Relaxed surfaces of As2O3F4 (C2/c)

Miller indices refer to the conventional cell with roughly a = 16.0 Å, b = 4.8 Å, c = 5.0 Å, beta = 92.0°. A slab's termination, or an adsorbate's site, needn't be the most stable one. Unless it was free, the lattice is the bulk crystal's, which may come from another functional.

A (110) slab (12 As, 24 F and 18 O atoms), relaxed in r2SCAN with the first 22 atoms held:
54
Lattice="5.1151 0 0 -0.4982 8.4479 0 0 0 29.27" pbc="T T F"
F 0.927 0.299 11.405
F 2.121 2.999 11.977
F 1.998 7.233 12.255
F 3.69 1.485 12.828
O 3.338 4.851 12.918
As 3.325 3.103 13.225
F 4.555 6.898 13.267
O -0.1 3.276 13.809
As 3.351 6.07 14.207
F 1.133 0.959 14.417
O 1.661 5.583 14.572
O 2.457 2.982 14.698
F 2.986 7.606 14.853
As 0.768 2.495 15.063
O 4.219 5.289 15.461
F 4.678 1.667 16.003
As 0.793 5.462 16.045
O 0.781 3.715 16.352
F 0.428 7.081 16.442
F 2.121 1.333 17.015
F 1.998 5.567 17.293
F 3.192 8.266 17.865
F 3.046 4.605 6.557
F 4.408 0.332 8.011
O 3.397 6.476 7.958
F 3.573 2.992 8.188
As 3.479 4.714 8.194
O 0.069 4.819 8.622
As 3.311 7.737 9.206
F 1.268 2.582 9.522
O 1.606 7.36 9.482
O 2.467 4.759 9.598
As 0.852 4.152 10.016
F 3.64 0.677 10.211
O 4.291 6.869 10.344
F 4.654 3.408 10.88
As 0.801 7.137 10.996
O 0.847 5.383 11.287
O 3.272 3.182 17.983
As 3.317 1.428 18.274
F 4.58 5.157 18.39
O 4.942 1.696 18.926
F 0.479 7.889 19.059
As 3.267 4.413 19.254
O 1.651 3.807 19.672
F 2.85 5.983 19.748
O 2.512 1.206 19.788
As 0.807 0.828 20.064
O 4.05 3.746 20.648
As 0.64 3.851 21.076
F 0.546 5.573 21.082
O 0.722 2.089 21.312
F -0.289 8.233 21.259
F 1.073 3.96 22.713
